Relaxed structures from a DFT study of Bi at the coincidence interface of Cu(111) with N-terminated TiN(111)

They can include metastable forms and reference structures, such as a clean host or a free molecule. Learned potentials proposed many of the starting structures, and made any amorphous part.

A periodic cell (BiCu83N36Ti27), relaxed in r2SCAN with the first 30 atoms held:
147
Lattice="7.5849 4.3791 0 -7.5849 4.3791 0 0 0 22.9093" pbc="T T T"
Ti -0.851 1.461 18.439
Ti -3.37 2.925 18.439
Ti 1.687 2.925 18.439
Ti -5.907 4.39 18.439
Ti -0.851 4.391 18.439
Ti 4.206 4.391 18.439
Ti -3.379 5.839 18.439
Ti 1.677 5.84 18.439
Ti -0.841 7.304 18.439
N -5.062 2.926 19.383
N -0.005 2.925 19.383
N 5.052 2.926 19.383
N -0.005 0.006 19.515
N -2.533 1.466 19.525
N 2.523 1.466 19.525
N -2.533 4.385 19.515
N 2.523 4.385 19.515
N -0.005 5.845 19.525
Cu -1.255 0.756 21.129
Cu -2.557 2.927 21.129
Cu 2.499 2.927 21.129
Cu -6.315 5.093 21.129
Cu -3.784 5.135 21.129
Cu -1.259 5.093 21.129
Cu 1.273 5.135 21.129
Cu 3.798 5.093 21.129
Cu -0.029 7.306 21.129
Cu -5.062 2.926 21.278
Cu -0.005 2.925 21.278
Cu 5.052 2.926 21.278
Cu -0.005 0.006 0.256
Cu -1.286 2.197 0.304
Cu 1.265 2.184 0.298
Cu 3.773 2.195 0.297
Cu -5.056 4.396 0.298
Cu -2.536 4.385 0.256
Cu -0.001 4.396 0.303
Cu 2.522 4.383 0.256
Cu 5.06 4.397 0.303
Cu -1.262 6.564 0.303
Cu 1.246 6.571 0.304
Cu 3.792 6.561 0.304
Cu -0.006 1.465 2.335
Cu 2.525 1.467 2.341
Cu -6.325 3.657 2.334
Cu -3.794 3.655 2.335
Cu -1.281 3.664 2.34
Cu 1.261 3.656 2.335
Cu 3.789 3.658 2.334
Cu 6.331 3.662 2.34
Cu -2.533 5.845 2.335
Cu 2.523 5.83 2.34
Cu -2.532 1.466 2.36
Cu -0.004 5.846 2.359
Cu -1.258 0.748 4.402
Cu 1.261 0.738 4.375
Cu -2.542 2.93 4.401
Cu -0.026 2.943 4.372
Cu 2.528 2.931 4.375
Cu 5.081 2.943 4.374
Cu -3.79 5.116 4.375
Cu -1.272 5.126 4.401
Cu 1.259 5.105 4.401
Cu 3.796 5.108 4.402
Cu 0.011 7.309 4.401
Cu 2.528 7.278 4.372
Cu 1.202 2.23 6.365
Cu 3.848 2.233 6.365
Cu -5.058 4.319 6.365
Cu -0.004 0.008 6.45
Cu -1.29 2.208 6.46
Cu -2.532 4.386 6.451
Cu -0.02 4.4 6.459
Cu 2.527 4.387 6.451
Cu 5.074 4.4 6.462
Cu -1.246 6.585 6.459
Cu 1.258 6.553 6.458
Cu 3.792 6.552 6.461
Cu -0.124 1.448 8.539
Cu -3.722 3.562 8.54
Cu 6.317 3.648 8.539
Cu -1.262 3.661 8.537
Cu 1.22 3.758 8.535
Cu 3.833 3.768 8.541
Cu -2.424 5.83 8.536
Cu 2.517 5.849 8.537
Cu 1.189 7.949 8.534
Cu -2.533 1.466 8.583
Bi 2.522 1.465 8.593
Cu -0.005 5.844 8.583
Cu -5.063 2.925 10.506
Cu -0.005 2.927 10.506
Cu 5.051 2.925 10.507
Cu -2.493 2.909 10.651
Cu -1.26 5.128 10.652
Cu 1.239 5.117 10.651
Cu 6.279 5.087 10.651
Cu 3.779 5.158 10.652
Cu 0 7.286 10.652
Cu 1.186 0.718 10.784
Cu 2.543 2.994 10.785
Cu -3.749 5.063 10.785
N -2.531 1.466 12.268
N 2.525 1.465 12.285
N -2.523 4.378 12.28
N 2.528 4.397 12.281
N 7.571 4.383 12.282
N -0.002 5.845 12.269
N -5.057 2.933 12.404
N 0.003 2.92 12.404
N 5.046 2.923 12.404
Ti -1.692 2.925 13.345
Ti 5.897 4.391 13.347
Ti 3.371 5.844 13.346
Ti 0.835 7.305 13.35
Ti 0.841 1.468 13.383
Ti 3.368 2.926 13.383
Ti -4.218 4.388 13.385
Ti 0.841 4.393 13.351
Ti -1.685 5.843 13.351
N -0.849 1.464 14.673
N -3.371 2.925 14.673
N 1.682 2.928 14.674
N -5.904 4.384 14.674
N -0.848 4.387 14.668
N 4.21 4.389 14.673
N -3.372 5.845 14.674
N 1.682 5.844 14.668
N -0.844 7.305 14.668
Ti -0.001 0.003 15.896
Ti -2.533 1.466 15.894
Ti 2.525 1.466 15.903
Ti -5.063 2.925 15.897
Ti -0.003 2.927 15.896
Ti 5.055 2.924 15.896
Ti -2.53 4.389 15.897
Ti 2.52 4.385 15.897
Ti -0.004 5.845 15.894
N 0.839 1.465 17.123
N -1.692 2.925 17.121
N 3.366 2.927 17.122
N -4.216 4.386 17.122
N 0.839 4.388 17.123
N 5.896 4.388 17.121
N -1.688 5.845 17.123
N 3.368 5.843 17.122
N 0.836 7.304 17.123

A periodic cell (BiCu83N36Ti27), relaxed in r2SCAN with the first 30 atoms held:
147
Lattice="7.5849 4.3791 0 -7.5849 4.3791 0 0 0 22.9093" pbc="T T T"
Ti -0.851 1.461 18.439
Ti -3.37 2.925 18.439
Ti 1.687 2.925 18.439
Ti -5.907 4.39 18.439
Ti -0.851 4.391 18.439
Ti 4.206 4.391 18.439
Ti -3.379 5.839 18.439
Ti 1.677 5.84 18.439
Ti -0.841 7.304 18.439
N -5.062 2.926 19.383
N -0.005 2.925 19.383
N 5.052 2.926 19.383
N -0.005 0.006 19.515
N -2.533 1.466 19.525
N 2.523 1.466 19.525
N -2.533 4.385 19.515
N 2.523 4.385 19.515
N -0.005 5.845 19.525
Cu -1.255 0.756 21.129
Cu -2.557 2.927 21.129
Cu 2.499 2.927 21.129
Cu -6.315 5.093 21.129
Cu -3.784 5.135 21.129
Cu -1.259 5.093 21.129
Cu 1.273 5.135 21.129
Cu 3.798 5.093 21.129
Cu -0.029 7.306 21.129
Cu -5.062 2.926 21.278
Cu -0.005 2.925 21.278
Cu 5.052 2.926 21.278
Cu -0.001 0.004 0.26
Cu -3.785 2.187 0.304
Cu -1.278 2.198 0.301
Cu 1.27 2.185 0.297
Cu 3.775 2.198 0.301
Cu -5.052 4.395 0.306
Cu -2.532 4.389 0.26
Cu 0.004 4.399 0.296
Cu 2.527 4.387 0.253
Cu 5.064 4.4 0.304
Cu -1.262 6.566 0.306
Cu 1.248 6.574 0.301
Cu 0.006 1.464 2.333
Cu 2.53 1.467 2.35
Cu -6.321 3.65 2.343
Cu -3.784 3.661 2.349
Cu -1.263 3.668 2.333
Cu 1.274 3.662 2.325
Cu 3.795 3.667 2.334
Cu 6.328 3.662 2.35
Cu 0 5.849 2.349
Cu 2.534 5.845 2.334
Cu -2.537 5.852 2.344
Cu -2.513 1.478 2.355
Cu -1.238 0.75 4.404
Cu -5.041 2.923 4.404
Cu -2.506 2.946 4.404
Cu 0.011 2.935 4.37
Cu 2.542 2.933 4.373
Cu 5.06 2.945 4.406
Cu -6.31 5.093 4.376
Cu -3.796 5.125 4.406
Cu -1.281 5.139 4.377
Cu 1.275 5.127 4.374
Cu 3.831 5.14 4.372
Cu 0.004 7.3 4.404
Cu 2.611 4.436 6.349
Cu 1.274 2.126 6.364
Cu -0.054 4.431 6.365
Cu -3.752 2.217 6.459
Cu -1.25 2.209 6.468
Cu 3.8 2.204 6.465
Cu -5.044 4.377 6.468
Cu -2.538 4.406 6.456
Cu 5.096 4.414 6.46
Cu -1.267 6.589 6.47
Cu 1.27 6.584 6.462
Cu 0.01 8.749 6.453
Cu -0.053 1.37 8.55
Cu -6.317 3.678 8.539
Cu -3.773 3.665 8.544
Bi 1.302 3.669 8.531
Cu 3.924 3.682 8.531
Cu -2.522 5.844 8.542
Cu 2.597 5.951 8.526
Cu -1.242 8.039 8.542
Cu -2.516 1.48 8.589
Cu -1.369 3.677 8.551
Cu -4.986 5.756 8.603
Cu -0.04 5.949 8.606
Cu -5.064 2.948 10.509
Cu -2.51 7.297 10.512
Cu -0.091 2.882 10.566
Cu 3.769 5.135 10.648
Cu 1.255 0.759 10.666
Cu -2.54 2.911 10.665
Cu -3.783 5.079 10.665
Cu -1.279 5.142 10.664
Cu 6.278 5.088 10.658
Cu 0.016 7.342 10.661
Cu 2.616 2.886 10.77
Cu 1.241 5.175 10.784
N -0.005 0.005 12.264
N -2.533 1.465 12.271
N 2.524 1.462 12.284
N -2.535 4.385 12.265
N 2.525 4.383 12.27
N -0.011 5.843 12.287
N -5.062 2.926 12.405
N 0 2.928 12.431
N 5.048 2.922 12.407
Ti 5.896 4.39 13.345
Ti 3.37 5.84 13.35
Ti 0.842 1.457 13.358
Ti -1.701 2.927 13.351
Ti 3.366 2.928 13.382
Ti -4.216 4.391 13.352
Ti 0.842 4.389 13.384
Ti -1.688 5.84 13.353
Ti 0.832 7.306 13.353
N -0.85 1.462 14.671
N -3.374 2.925 14.669
N 1.681 2.924 14.678
N -5.905 4.386 14.67
N -0.852 4.385 14.674
N 4.209 4.387 14.67
N -3.377 5.842 14.673
N 1.682 5.845 14.672
N -0.846 7.305 14.669
Ti -0.007 0.004 15.895
Ti -2.534 1.462 15.893
Ti 2.521 1.467 15.899
Ti -5.063 2.924 15.894
Ti -0.005 2.924 15.898
Ti 5.054 2.926 15.897
Ti -2.534 4.386 15.895
Ti 2.524 4.387 15.9
Ti -0.005 5.845 15.898
N 0.838 1.463 17.122
N -1.693 2.925 17.121
N 3.364 2.925 17.122
N -4.218 4.386 17.122
N 0.838 4.387 17.122
N 5.895 4.387 17.122
N -1.69 5.843 17.122
N 3.368 5.844 17.123
N 0.836 7.305 17.122

A periodic cell (BiCu83N36Ti27), relaxed in r2SCAN with the first 30 atoms held:
147
Lattice="7.5849 4.3791 0 -7.5849 4.3791 0 0 0 22.9093" pbc="T T T"
Ti -0.851 1.461 18.439
Ti -3.37 2.925 18.439
Ti 1.687 2.925 18.439
Ti -5.907 4.39 18.439
Ti -0.851 4.391 18.439
Ti 4.206 4.391 18.439
Ti -3.379 5.839 18.439
Ti 1.677 5.84 18.439
Ti -0.841 7.304 18.439
N -5.062 2.926 19.383
N -0.005 2.925 19.383
N 5.052 2.926 19.383
N -0.005 0.006 19.515
N -2.533 1.466 19.525
N 2.523 1.466 19.525
N -2.533 4.385 19.515
N 2.523 4.385 19.515
N -0.005 5.845 19.525
Cu -1.255 0.756 21.129
Cu -2.557 2.927 21.129
Cu 2.499 2.927 21.129
Cu -6.315 5.093 21.129
Cu -3.784 5.135 21.129
Cu -1.259 5.093 21.129
Cu 1.273 5.135 21.129
Cu 3.798 5.093 21.129
Cu -0.029 7.306 21.129
Cu -5.062 2.926 21.278
Cu -0.005 2.925 21.278
Cu 5.052 2.926 21.278
Cu -0.004 0.004 0.254
Cu -1.281 2.196 0.295
Cu 1.267 2.184 0.294
Cu 3.775 2.196 0.3
Cu -5.054 4.397 0.301
Cu -2.534 4.387 0.254
Cu 0.003 4.398 0.294
Cu 2.527 4.386 0.254
Cu 5.06 4.398 0.301
Cu -1.262 6.563 0.3
Cu 1.247 6.575 0.301
Cu 3.795 6.564 0.301
Cu -2.525 1.471 2.343
Cu -0.003 1.459 2.322
Cu 2.521 1.47 2.343
Cu -6.326 3.655 2.339
Cu -3.794 3.661 2.339
Cu -1.272 3.662 2.321
Cu 1.269 3.66 2.32
Cu 3.792 3.662 2.338
Cu 6.323 3.653 2.339
Cu -2.536 5.845 2.339
Cu -0.003 5.841 2.342
Cu 2.528 5.844 2.338
Cu -1.255 0.736 4.374
Cu 1.259 0.735 4.377
Cu -5.055 2.929 4.403
Cu -2.527 2.937 4.376
Cu 0.002 2.93 4.352
Cu 2.529 2.937 4.374
Cu 5.057 2.929 4.404
Cu -3.815 5.132 4.381
Cu -1.271 5.114 4.375
Cu 1.271 5.116 4.376
Cu 3.817 5.133 4.379
Cu 0.001 7.281 4.381
Cu -1.266 2.2 6.4
Cu 1.267 2.196 6.4
Cu -2.589 4.422 6.383
Cu 0.002 4.393 6.401
Cu 2.589 4.424 6.382
Cu 0.001 8.699 6.383
Cu -3.772 2.219 6.46
Cu 3.77 2.221 6.457
Cu -5.082 4.396 6.46
Cu 5.09 4.397 6.457
Cu -1.272 6.546 6.457
Cu 1.271 6.553 6.46
Cu -0.004 1.327 8.324
Cu -1.384 3.738 8.324
Cu 1.394 3.726 8.324
Cu -3.816 3.681 8.521
Cu 3.833 3.7 8.51
Cu -2.58 5.864 8.512
Cu 2.561 5.862 8.521
Cu -1.246 7.984 8.511
Cu 1.262 8.006 8.522
Cu -2.515 1.483 8.55
Cu 2.514 1.473 8.551
Cu 0.009 5.834 8.552
Bi 0.002 2.93 10.34
Cu -5.055 2.93 10.493
Cu 5.058 2.93 10.487
Cu 2.649 2.953 10.605
Cu 6.286 5.003 10.604
Cu -3.828 5.117 10.637
Cu -1.34 5.212 10.605
Cu 3.814 5.155 10.636
Cu 0.024 7.278 10.637
Cu -2.609 2.948 10.653
Cu -6.291 5.04 10.654
Cu 1.324 5.182 10.655
N -0.002 0.014 12.267
N -2.525 1.476 12.272
N 2.514 1.468 12.273
N -2.525 4.383 12.267
N 2.519 4.383 12.267
N 0.002 5.836 12.272
N -5.06 2.927 12.4
N 5.053 2.926 12.395
N -0.003 2.927 12.531
Ti 3.358 2.927 13.333
Ti -4.214 4.393 13.343
Ti 5.901 4.396 13.333
Ti -1.684 5.839 13.333
Ti 3.371 5.842 13.342
Ti 0.833 7.307 13.345
Ti 0.855 1.442 13.409
Ti -1.718 2.927 13.409
Ti 0.853 4.414 13.409
N -0.852 1.457 14.686
N -3.382 2.927 14.675
N 1.693 2.926 14.687
N -5.899 4.38 14.675
N -0.852 4.395 14.686
N 4.209 4.387 14.665
N -3.375 5.844 14.665
N 1.686 5.853 14.675
N -0.844 7.306 14.665
Ti -0.007 0.005 15.9
Ti -2.532 1.463 15.9
Ti 2.528 1.467 15.901
Ti -5.061 2.926 15.893
Ti -0.004 2.926 15.914
Ti 5.053 2.926 15.89
Ti -2.533 4.389 15.9
Ti 2.529 4.385 15.9
Ti -0.008 5.848 15.901
N 0.84 1.463 17.124
N -1.693 2.926 17.124
N 3.367 2.926 17.121
N -4.216 4.388 17.124
N 0.84 4.389 17.124
N 5.894 4.386 17.122
N -1.69 5.846 17.122
N 3.368 5.843 17.125
N 0.835 7.305 17.124

A periodic cell (BiCu83N36Ti27), relaxed in r2SCAN with the first 30 atoms held:
147
Lattice="7.5849 4.3791 0 -7.5849 4.3791 0 0 0 22.9093" pbc="T T T"
Ti -0.851 1.461 18.439
Ti -3.37 2.925 18.439
Ti 1.687 2.925 18.439
Ti -5.907 4.39 18.439
Ti -0.851 4.391 18.439
Ti 4.206 4.391 18.439
Ti -3.379 5.839 18.439
Ti 1.677 5.84 18.439
Ti -0.841 7.304 18.439
N -5.062 2.926 19.383
N -0.005 2.925 19.383
N 5.052 2.926 19.383
N -0.005 0.006 19.515
N -2.533 1.466 19.525
N 2.523 1.466 19.525
N -2.533 4.385 19.515
N 2.523 4.385 19.515
N -0.005 5.845 19.525
Cu -1.255 0.756 21.129
Cu -2.557 2.927 21.129
Cu 2.499 2.927 21.129
Cu -6.315 5.093 21.129
Cu -3.784 5.135 21.129
Cu -1.259 5.093 21.129
Cu 1.273 5.135 21.129
Cu 3.798 5.093 21.129
Cu -0.029 7.306 21.129
Cu -5.062 2.926 21.278
Cu -0.005 2.925 21.278
Cu 5.052 2.926 21.278
Cu 2.535 4.382 0.248
Cu 0.007 0.005 0.254
Cu -3.78 2.182 0.297
Cu -1.271 2.193 0.3
Cu 1.279 2.183 0.292
Cu 3.784 2.194 0.293
Cu -5.043 4.392 0.298
Cu -2.523 4.383 0.254
Cu 0.012 4.397 0.297
Cu 5.072 4.397 0.296
Cu -1.25 6.56 0.297
Cu 1.257 6.572 0.301
Cu -2.506 1.465 2.347
Cu 0.024 1.463 2.323
Cu -3.77 3.648 2.335
Cu -6.304 3.651 2.335
Cu -1.252 3.657 2.334
Cu 1.286 3.657 2.32
Cu 3.812 3.657 2.319
Cu -5.037 5.84 2.333
Cu -2.515 5.84 2.323
Cu 2.545 5.832 2.324
Cu -1.236 8.034 2.331
Cu 0.016 5.843 2.35
Cu -1.207 0.747 4.367
Cu -2.498 2.921 4.398
Cu 0.033 2.932 4.367
Cu 2.562 2.924 4.352
Cu -6.283 5.108 4.368
Cu -3.765 5.107 4.369
Cu -1.256 5.124 4.375
Cu 1.291 5.111 4.376
Cu 3.83 5.109 4.37
Cu -2.493 7.308 4.366
Cu 0.033 7.3 4.398
Cu 2.559 7.274 4.374
Cu -1.206 2.213 6.444
Cu 1.309 2.187 6.392
Cu -5.013 4.321 6.38
Cu -7.514 4.386 6.434
Cu -2.515 4.383 6.438
Cu -0.013 4.416 6.387
Cu 2.57 4.382 6.389
Cu 5.161 4.416 6.376
Cu -3.749 6.569 6.391
Cu 1.294 6.546 6.461
Cu 3.841 6.54 6.454
Cu -1.234 6.586 6.45
Cu 1.21 3.712 8.325
Cu 3.963 3.731 8.316
Cu -5.001 5.711 8.35
Cu -2.42 1.49 8.532
Cu 0.068 1.464 8.499
Cu -6.268 3.627 8.504
Cu -3.736 3.597 8.497
Cu -1.253 3.695 8.503
Cu -2.494 5.844 8.496
Cu 2.567 5.809 8.524
Cu -1.159 8.057 8.494
Cu 0.016 5.864 8.559
Bi 2.62 2.96 10.399
Cu -5.014 2.921 10.49
Cu -0.003 2.965 10.467
Cu -2.388 7.346 10.474
Cu -1.183 0.749 10.62
Cu -2.415 2.947 10.622
Cu -6.295 5.046 10.62
Cu -3.698 4.981 10.566
Cu -1.232 5.168 10.631
Cu 3.93 5.278 10.586
Cu 0.053 7.33 10.617
Cu 1.238 5.217 10.651
N -0.003 0.006 12.261
N -2.539 1.471 12.261
N -2.537 4.385 12.252
N -0.006 5.845 12.274
N 2.517 1.46 12.378
N -5.06 2.928 12.399
N 0.007 2.927 12.39
N 5.021 2.926 12.403
N 2.517 4.396 12.385
Ti -1.685 2.928 13.339
Ti 5.892 4.39 13.319
Ti -1.693 5.844 13.331
Ti 0.832 7.307 13.342
Ti 0.839 1.463 13.366
Ti -4.213 4.386 13.354
Ti 0.838 4.394 13.376
Ti 3.37 5.851 13.361
Ti 3.373 2.927 13.468
N -0.857 1.463 14.665
N -3.371 2.928 14.673
N 1.667 2.925 14.699
N -5.91 4.382 14.679
N -0.858 4.389 14.667
N 4.215 4.394 14.685
N -3.371 5.837 14.685
N 1.675 5.851 14.681
N -0.849 7.307 14.662
Ti -0.011 0.007 15.891
Ti 2.518 1.463 15.916
Ti -5.066 2.926 15.899
Ti -0.012 2.927 15.901
Ti 5.058 2.927 15.907
Ti -2.537 4.39 15.897
Ti 2.516 4.391 15.916
Ti -0.011 5.846 15.895
Ti 5.049 5.842 15.896
N 0.834 1.463 17.124
N -1.694 2.925 17.122
N 3.364 2.926 17.127
N -4.22 4.385 17.126
N 0.834 4.389 17.125
N 5.895 4.389 17.124
N -1.69 5.844 17.125
N 3.366 5.847 17.126
N 0.833 7.306 17.12
